Relaxed structures: amorphous Ge47S32Se21

A learned potential made each cell by melting and quenching, and DFT then relaxed it at 0 K.

A cell of the glass, with its volume free (Ge47S32Se21), relaxed in r2SCAN+rVV10:
100
Lattice="13.5675 0 0 0 13.5675 0 0 0 13.5675" pbc="T T T"
S 8.409 9.151 -0.001
Ge 2.439 2.309 0.111
Ge 10.215 0.5 0.176
Se 4.644 11.003 0.213
S 8.998 3.892 0.335
Ge 10.02 6.066 0.252
Ge 4.553 5.977 0.365
S 1.713 7.676 0.396
Ge 7.081 10.804 0.443
Ge 4.85 2.69 0.655
Se 2.152 13.554 0.773
S 11.936 9.04 1.058
Ge 7.878 7.182 1.316
Ge 11.995 1.749 1.521
S 5.779 0.902 1.684
Ge 4.209 12.911 1.746
S 5.458 4.385 1.888
Ge 0.413 8.702 1.922
S 13.394 5.262 1.988
Se 5.119 7.836 2.022
S 1.575 10.564 2.082
Ge 9.52 12.509 2.142
S 7.412 11.651 2.437
Ge 10.834 10.195 2.711
S 12.839 0.181 2.963
Ge 12.058 3.709 3.071
S 1.972 2.731 3.311
Se 10.004 4.808 3.502
Ge 3.254 6.945 3.528
Ge 13.268 6.902 3.54
Se 8.994 0.885 3.621
Se 9.272 8.525 3.556
Se 4.162 12.231 4.028
Ge 1.38 0.643 4.218
Ge 10.899 6.907 4.343
Ge 5.218 9.779 4.313
Ge 1.808 11.023 4.368
Ge 6.73 5.757 4.49
Ge 0.372 3.564 4.654
Se 12.274 10.261 4.671
Ge 11.465 1.079 4.824
S 3.137 8.899 4.981
S 4.471 5.624 5.205
Se 0.816 5.842 5.414
S 8.779 11.541 5.516
Ge 11.074 12.151 5.564
Ge 7.993 0.116 5.73
Se 4.603 2.284 5.845
S 0.353 1.805 6.065
Se 7.18 7.66 6.179
S 7.711 4.215 6.278
Ge 10.51 6.199 6.699
S 5.662 10.45 6.734
Ge 5.708 0.525 7.018
Se 9.59 1.391 7.128
S 11.607 4.205 7.096
Ge 4.73 7.062 7.146
Se 2.315 12.033 7.267
Ge 5.882 3.529 7.437
Ge 7.878 10.053 7.48
S 11.484 11.658 7.722
Ge 8.203 6.004 7.861
Ge 4.572 12.051 7.954
S 2.085 6.698 8.319
Se 11.796 7.473 8.391
Ge 0.726 8.551 8.518
Ge 10.064 13.157 8.526
S 5.3 5.253 8.645
S 6.426 1.779 8.736
S 7.977 12.315 8.935
Se 2.448 3.012 8.993
Ge 12.287 5.166 9.018
Ge 1.032 13.404 8.956
Ge 1.225 5.002 9.487
S 0.036 11.439 10.139
Se 6.643 9.389 10.235
Se 8.869 3.656 10.255
S 3.131 9.599 10.305
Ge 4.82 11.062 10.277
S 10.8 0.362 10.439
S 2.802 13.514 10.533
S 10.375 10.24 10.81
Ge 8.303 10.985 10.759
Ge 10.869 4.802 11.016
Se 13.483 8.463 11.026
Ge 2.171 2.035 11.168
Ge 11.731 12.047 11.226
S 13.461 2.036 11.368
S 2.065 5.32 11.564
S 10.05 6.799 11.613
Ge 1.501 10.328 11.865
Se 5.764 2.687 12.005
Ge 5.051 12.915 12.003
Ge 7.599 4.206 12.232
S 7.663 12.376 12.42
Se 6.683 6.402 12.512
Ge 0.437 6.587 12.456
Ge 12.219 4.997 13.198
Ge 13.526 2.85 13.47
Se 12.148 12.483 13.461

A cell of the glass, with its volume free (Ge47S32Se21), relaxed in r2SCAN+rVV10:
100
Lattice="13.6891 0 0 0 13.6891 0 0 0 13.6891" pbc="T T T"
Ge 11.603 10.251 0.336
Ge 6.93 7.366 0.377
S 9.454 0.086 0.454
Ge 1.692 4.743 0.612
Se 4.747 11.218 1.019
S 2.983 8.005 1.136
Se 2.316 0.753 1.158
S 6.078 1.48 1.2
Se 10.959 3.377 1.201
Se 5.854 5.251 1.176
S 9.129 6.939 1.156
Se 13.536 6.233 1.438
Se 1.011 10.957 1.53
Ge 10.733 12.272 1.649
Ge 12.659 1.529 1.737
Ge 3.566 2.842 1.908
Ge 4.98 8.914 2.126
Ge 8.244 1.38 2.198
Ge 2.976 12.215 2.52
Ge 12.537 4.533 2.648
Ge 1.476 8.777 2.848
Ge 9.121 8.181 2.954
S 7.696 9.907 2.95
S 11.841 13.616 3.09
S 0.098 2.833 3.258
Ge 9.114 11.622 3.395
Se 11.229 8.994 3.523
S 7.487 13.21 3.61
S 3.405 5.884 3.84
Ge 9.182 4.765 4.037
S 3.304 2.257 4.108
Se 3.577 9.636 4.268
S 11.62 5.494 4.451
Se 6.481 3.817 4.639
S 8.549 6.933 4.813
Ge 9.01 1.019 5.012
Ge 4.14 4.098 5.056
Ge 3.596 7.506 5.368
Ge 10.05 11.463 5.714
Ge 10.586 7.95 5.801
S 13.229 0.678 5.961
S 12.204 10.809 5.97
S 9.69 3.675 6.208
Ge 7.097 2.124 6.27
S 5.518 6.978 6.383
Ge 11.97 4.052 6.468
S 8.83 9.645 6.465
S 1.753 11.645 6.497
Se 1.617 7.649 6.723
Se 5.263 0.755 6.87
Ge 1.832 2.172 6.917
Ge 13.388 12.425 6.981
Se 9.503 13.289 7.084
Se 3.274 4.299 7.217
Ge 2.153 9.769 7.678
S 4.389 9.919 7.722
Ge 12.187 1.629 7.879
Ge 8.728 2.596 8.09
Se 11.744 5.966 8.133
Ge 5.098 7.889 8.393
S 2.691 0.516 8.704
S 0.405 2.875 8.705
Ge 8.715 10.03 8.723
S 8.284 4.828 8.917
Ge 4.703 1.591 9.033
Ge 7.297 12.113 9.186
Se 12.85 13.089 9.221
S 10.84 9.853 9.47
Ge 3.734 6.268 9.809
Ge 7.045 8.52 9.843
S 1.511 9.931 9.765
Ge 10.395 5.113 9.862
Ge 3.944 12.078 10.014
Ge 4.768 3.926 10.126
Se 1.379 5.891 10.071
Ge 0.929 1.087 10.212
Ge 13.685 8.182 10.241
S 5.575 0.247 10.635
Se 9.113 13.054 10.726
Ge 7.046 4.665 10.837
Se 11.089 3.086 10.866
Se 6.193 10.5 10.983
Ge 10.533 11.176 11.223
Se 10.067 6.771 11.523
Ge 7.63 6.908 11.661
S 4.09 7.214 11.837
S 2.518 12.579 11.83
S 7.907 3.126 12.249
S 12.446 11.551 12.209
Se 4.028 3.106 12.294
Ge 1.985 6.516 12.444
S 0.545 8.284 12.558
Ge 12.069 4.511 12.743
S 0.463 3.274 12.823
Ge 4.184 0.062 12.887
S 9.321 10.264 12.929
Ge 7.895 12.317 12.907
Ge 0.281 0.951 13.292
Ge 2.594 9.998 13.375
Ge 6.126 3.304 13.592

A cell of the glass, with its volume free (Ge47S32Se21), relaxed in r2SCAN+rVV10:
100
Lattice="13.579 0 0 0 13.579 0 0 0 13.579" pbc="T T T"
Se 7.888 4.977 0.168
S 4.919 12.697 0.375
Se 5.34 2.873 0.899
S 1.789 4.038 0.866
Se 12.276 0.601 1.122
Se 4.073 6.881 1.107
Ge 7.351 12.251 1.266
S 0.735 11.239 1.386
S 0.372 7.396 1.497
Ge 1.247 13.564 1.514
Se 11.538 4.337 1.816
Ge 2.042 5.974 1.911
Ge 7.26 8.418 2.074
S 9.495 7.908 2.311
Ge 11.266 9.816 2.333
Ge 4.372 1.386 2.791
Ge 12.167 2.319 2.822
Ge 2.792 10.227 2.785
S 6.55 10.369 2.834
Se 9.812 11.846 2.807
S 6.611 0.596 3.209
Se 6.309 6.894 3.564
S 8.21 3.74 3.651
S 0.593 2.373 3.759
Se 3.3 12.445 3.943
S 10.537 1.472 4.149
S 2.36 5.624 4.075
Ge 4.997 8.9 4.279
S 1.177 9.337 4.331
S 13.174 12.536 4.336
Ge 9.435 7.455 4.587
Se 4.698 3.283 4.743
Se 11.821 7.522 4.814
Ge 0.448 4.454 4.895
Ge 8.784 11.587 4.957
Ge 9.016 5.104 5.246
Ge 6.801 13.168 5.197
Ge 6.967 3.074 5.385
Ge 11.703 0.182 5.535
Ge 2.728 8.104 5.647
Ge 8.341 9.312 5.84
Ge 13.308 10.597 5.77
Ge 1.265 0.234 5.898
Ge 4.551 12.298 6.01
S 6.158 9.314 6.228
Se 10.78 3.891 6.281
S 7.498 1.272 6.577
S 10.176 12.492 6.634
S 1.745 3.306 6.668
S 7.313 4.864 6.719
Ge 3.204 10.373 6.96
S 12.877 1.093 7.107
Ge 4.005 2.847 7.08
Ge 12.175 7.476 7.187
S 1.272 11.627 7.276
Ge 1.044 7.118 7.403
Se 3.832 0.46 7.602
Se 4.431 6.502 7.698
S 8.875 8.945 7.979
Ge 11.193 5.385 8.068
Ge 1.228 4.805 8.327
Ge 11.087 9.363 8.329
Ge 11.731 11.808 8.627
S 4.056 10.119 9.044
Ge 4.8 4.433 9.092
Se 12.773 4.132 9.328
Ge 3.56 7.96 9.351
S 1.318 7.996 9.495
Ge 9.542 5.206 9.936
Se 2.592 4.127 10.125
Se 8.432 3.119 10.379
Se 7.7 6.668 10.427
Se 11.273 8.311 10.469
Ge 7.303 0.039 10.55
Ge 1.186 0.251 10.576
Se 10.116 11.93 10.58
Se 6.461 11.076 10.934
S 12.485 1.127 11.004
S 5.202 1.187 11.009
Se 0.353 11.404 10.953
S 4.561 7.239 11.199
Ge 6.552 4.545 11.464
Ge 4.213 11.965 11.713
S 10.784 5.316 11.832
Ge 9.913 9.695 11.896
Ge 11.98 12.537 12.194
Ge 9 6.926 12.668
Ge 0.356 7.513 12.717
Ge 2.973 7.662 12.732
S 7.97 0.495 12.84
S 1.768 0.899 12.844
Ge 9.66 3.405 12.827
Ge 13.31 2.052 12.925
S 3.281 9.988 12.92
Ge 7.687 10.434 12.919
Ge 0.978 10.078 12.97
Ge 5.787 1.058 13.135
Ge 13.325 4.587 13.537
S 6.776 8.357 13.472
S 11.424 10.072 13.562

A cell of the glass, with its volume free (Ge47S32Se21), relaxed in r2SCAN+rVV10:
100
Lattice="13.6879 0 0 0 13.6879 0 0 0 13.6879" pbc="T T T"
S 2.782 6.126 0.1
Se 7.942 11.64 0.229
Ge 9.205 6.908 0.363
Ge 12.236 4.444 0.52
Ge 2.099 4.057 1.047
Ge 8.566 0.168 1.134
S 5.563 3.678 1.057
Ge 12.715 10.397 1.123
Ge 13.105 0.43 1.153
Ge 7.063 9.932 1.587
Se 4.629 0.014 1.74
Se 1.424 9.789 1.687
Ge 6.402 1.652 1.835
Se 11.589 2.287 2.13
Se 4.804 10.081 2.258
S 0.131 5.006 2.38
S 12.701 12.304 2.664
S 11.875 8.899 2.843
Ge 5.381 4.887 2.963
S 7.417 5.8 3.04
S 3.756 6.438 3.184
Se 8.582 9.2 3.246
S 9.059 12.887 3.274
Ge 1.223 11.693 3.43
Se 1.454 1.626 3.489
Ge 0.504 8.276 3.515
Ge 13.318 3.133 3.581
Ge 4.865 8.281 3.828
Ge 6.768 2.284 4.169
Ge 7.191 7.62 4.376
Ge 10.822 0.269 4.52
Ge 8.958 3.474 4.647
Ge 7.281 11.803 4.647
Se 4.741 3.422 4.692
S 10.381 6.402 4.813
Ge 11.784 9.842 4.967
S 0.362 10.17 5.149
S 3.658 9.346 5.369
S 12.693 3.923 5.518
Ge 7.17 0.417 5.626
Ge 1.619 1.363 5.93
S 9.282 1.416 5.93
Se 3.318 13.269 5.921
Ge 10.64 11.854 5.958
Ge 8.661 6.702 6.188
Se 1.248 6.365 6.294
Ge 11.487 7.761 6.314
S 13.395 0.267 6.439
S 8.585 11.103 6.435
Se 8.039 4.454 6.846
Ge 2.926 7.88 6.922
Ge 11.89 2.603 7.377
Ge 2.268 3.387 7.454
Ge 5.545 3.758 7.682
Ge 0.481 12.131 7.713
Se 6.377 1.091 7.84
S 9.659 7.911 7.753
S 4.702 6.926 7.959
Ge 13.271 7.239 7.958
Ge 4.149 0.096 8.063
Se 11.712 11.423 8.143
Ge 12.135 5.009 8.373
S 2.129 9.409 8.35
S 5.667 10.508 8.725
Se 0.186 3.259 8.871
Se 9.398 0.812 9.016
S 3.126 1.796 9.054
Ge 5.295 8.461 9.504
Ge 4.169 11.894 9.8
Ge 11.697 13.578 9.758
S 0.581 13.219 9.937
S 6.119 3.953 10.076
Ge 9.122 4.871 10.226
S 7.157 7.407 10.201
S 1.382 6.311 10.319
Ge 2.031 8.443 10.359
Ge 5.405 1.745 10.688
S 11.486 5.181 10.666
Ge 8.284 12.944 10.679
Ge 9.337 2.389 10.874
Ge 1.842 11.735 10.97
Ge 11.966 7.524 11.051
S 4.032 8.595 11.344
S 0.65 9.832 11.385
Ge 8.034 9.285 11.592
Ge 6.005 5.716 11.746
Se 10.679 12.167 11.678
Se 5.439 12.385 11.791
S 7.781 1.191 12.056
Se 11.376 2.045 12.14
S 10.072 8.327 12.331
S 3.932 2.155 12.447
Ge 1.027 5.952 12.523
Se 8.281 4.983 12.644
S 0.513 3.767 12.836
Ge 3.995 0.062 13.15
S 12.969 7.126 13.23
Se 1.965 12.534 13.22
Ge 10.924 0.106 13.479
Se 6.949 8.138 13.672

A cell of the glass, with its volume free (Ge47S32Se21), relaxed in r2SCAN+rVV10:
100
Lattice="13.6453 0 0 0 13.6453 0 0 0 13.6453" pbc="T T T"
S 8.725 9.915 0.146
Ge 0.916 3.213 0.243
S 4.198 10.335 0.302
Ge 11.161 4.886 0.362
Se 4.022 1.133 0.547
Se 7.298 13.271 0.76
Ge 11.188 0.474 0.891
Ge 9.604 8.128 1.207
S 5.418 7.125 1.274
S 1.361 12.407 1.387
Ge 3.774 8.623 1.631
Se 11.887 8.585 1.644
Ge 8.838 1.506 1.697
Se 2.807 4.62 1.661
S 1.766 7.708 1.657
Ge 8.163 11.272 1.838
Ge 11.807 10.932 1.994
Ge 4.406 2.864 2.11
Se 6.582 3.825 2.321
Ge 4.459 11.659 2.288
S 10.773 3.979 2.378
S 9.971 11.777 3.029
Ge 12.575 0.509 3.123
S 0.333 2.342 3.11
Se 8.492 7.48 3.138
Ge 1.102 9.364 3.209
Se 6.54 10.55 3.291
Ge 0.103 11.849 3.275
Ge 12.75 4.459 3.612
Se 3.543 9.699 3.801
S 4 2.044 4.152
Ge 10.627 6.868 4.256
Ge 5.347 0.013 4.587
Ge 6.909 3.77 4.724
S 4.472 5.972 4.747
S 11.201 0.993 4.868
S 1.958 13.104 4.902
Se 7.596 1.34 5.009
Ge 1.733 1.898 5.192
Ge 2.612 4.665 5.206
Ge 8.988 5.172 5.334
Ge 11.62 3.115 5.507
Ge 0.633 8.614 5.656
S 10.157 8.705 5.732
S 6.504 8.319 6.017
Se 12.1 11.689 6.203
Ge 1.561 6.497 6.541
Ge 0.793 12.087 6.53
Ge 12.115 9.317 6.644
S 9.745 3.546 6.709
Ge 4.918 6.899 6.706
Ge 5.62 3.536 6.867
S 1.81 10.144 6.944
Se 4.746 0.17 7.046
Ge 8.089 6.926 6.969
S 3.423 3.604 7.209
Ge 6.877 1.443 7.421
Se 13.211 2.899 7.399
Ge 5.088 11.327 7.788
Ge 13.533 5.271 7.915
S 11.534 6.242 7.922
S 3.129 7.411 7.937
Se 8.897 10.797 8.026
Se 6.244 5.498 8.203
S 1.071 13.449 8.274
S 10.408 0.326 8.639
Ge 8.002 8.64 8.784
Ge 7.132 12.236 9.066
Se 12.138 9.364 9.198
S 5.891 8.804 9.4
Ge 8.346 0.849 9.539
Ge 11.949 1.736 9.652
S 3.826 11.456 9.86
Ge 1.542 11.939 9.855
S 0.341 5.428 10.104
Ge 11.838 6.741 10.179
Ge 0.953 9.504 10.158
Ge 10.186 10.781 10.245
S 10.482 3.613 10.276
Ge 2.807 5.244 10.317
Se 5.01 1.172 10.497
S 9.014 8.693 10.811
S 6.926 11.614 11.298
Ge 6.608 9.197 11.644
S 2.162 3.288 11.71
Se 1.234 13.423 11.699
Ge 4.705 12.621 11.758
Se 2.862 7.015 12.106
Ge 4.199 2.492 12.232
Ge 10.575 3.174 12.413
S 0.449 9.713 12.418
Se 5.675 4.342 12.535
Ge 9.074 0.083 12.638
S 12.139 1.596 12.759
S 8.509 2.36 13.097
Se 9.53 6.417 13.22
Ge 0.376 11.798 13.164
S 11.691 11.999 13.534
Se 13.392 5.474 13.638
Ge 4.16 5.82 13.621

A cell of the glass, with its volume free (Ge47S32Se21), relaxed in r2SCAN+rVV10:
100
Lattice="13.6729 0 0 0 13.6729 0 0 0 13.6729" pbc="T T T"
Ge 1.518 2.085 0.123
S 3.135 12.871 0.462
Ge 1.076 11.757 0.819
Ge 3.947 2.458 0.931
Ge 7.781 2.773 1.018
Ge 4.548 4.862 1.173
Se 9.885 7.679 1.323
Se 13.315 6.821 1.403
Ge 7.397 7.328 1.455
S 11.347 0.04 1.62
Ge 1.274 5.083 1.569
Se 8.053 11.256 1.995
S 2.222 9.889 2.064
Se 6.746 4.89 2.22
S 3.111 6.075 2.421
Ge 11.304 6.225 2.511
S 10.502 4.164 2.608
S 0.705 3.226 2.653
Ge 3.146 13.085 2.695
Ge 9.44 13.109 2.652
S 0.87 13.368 2.73
Ge 6.186 13.003 2.905
S 12.715 10.533 2.995
Se 7.92 1.194 3.259
Se 4.16 1.677 3.257
Ge 0.78 9.114 3.801
Ge 3.649 10.765 3.775
Se 6.136 8.474 3.953
Ge 10.713 10.048 4.182
Ge 2.333 3.267 4.444
Ge 7.849 10.267 4.505
Ge 13.494 12.285 4.583
S 10.281 12.46 4.589
Ge 10.183 4.483 4.882
Se 11.356 6.732 4.882
Se 6.264 12.196 5.303
Se 1.815 10.907 5.452
Se 11.595 2.671 5.574
Ge 7.687 4.595 5.559
S 1.266 1.362 5.731
S 4.607 5.813 5.651
S 1.191 5.623 5.999
Ge 3.464 0.409 6.073
Ge 5.841 7.591 6.144
S 11.913 9.986 6.276
Ge 8.28 13.328 6.38
Ge 13.494 7.447 6.473
S 4.504 2.409 6.732
Se 8.047 6.827 6.726
Ge 3.057 5.754 7.269
S 8.204 3.263 7.419
S 8.65 11.19 7.495
Ge 10.844 11.371 7.541
S 4.888 8.978 7.648
Ge 12.379 3.464 7.665
Ge 0.868 2.225 7.848
Se 11.388 13.668 7.918
Ge 2.995 3.44 8.037
Ge 12.371 5.856 8.27
S 3.074 13.159 8.34
Se 7.007 0.277 8.749
Ge 3.406 7.691 8.81
S 1.317 8.649 8.779
Ge 8.017 4.87 8.894
S 5.911 5.612 9.173
Ge 10.094 6.161 9.406
Ge 4.766 0.504 9.498
S 11.035 2.679 9.511
Ge 1.08 0.296 9.55
Se 9.27 8.395 9.561
S 11.955 10.895 9.558
Ge 6.859 11.654 9.768
Ge 3.845 2.653 10.151
Se 0.062 5.187 10.212
Ge 11.054 12.95 10.204
Ge 3.783 10.755 10.365
S 7.742 3.464 10.867
Ge 5.585 4.205 10.945
Ge 10.886 9.417 10.944
Ge 0.934 9.045 11.01
Ge 11.964 3.892 11.111
S 2.102 1.737 11.247
Ge 8.872 12.28 11.247
Ge 3.961 7.593 11.327
Se 5.019 12.727 11.395
S 1.625 11.076 11.478
S 10.524 5.666 11.613
S 12.604 8.282 11.74
S 12.511 13.558 11.798
S 5.001 9.443 11.905
S 1.938 7.522 12.271
Se 7.347 6.865 12.53
Ge 5.146 5.869 12.646
Se 8.75 0.562 12.661
Se 9.879 10.619 12.691
Ge 8.636 4.713 12.751
Ge 11.032 0.815 13.207
S 1.645 4.397 13.165
Se 11.906 3.056 13.354
S 5.875 1.909 13.595
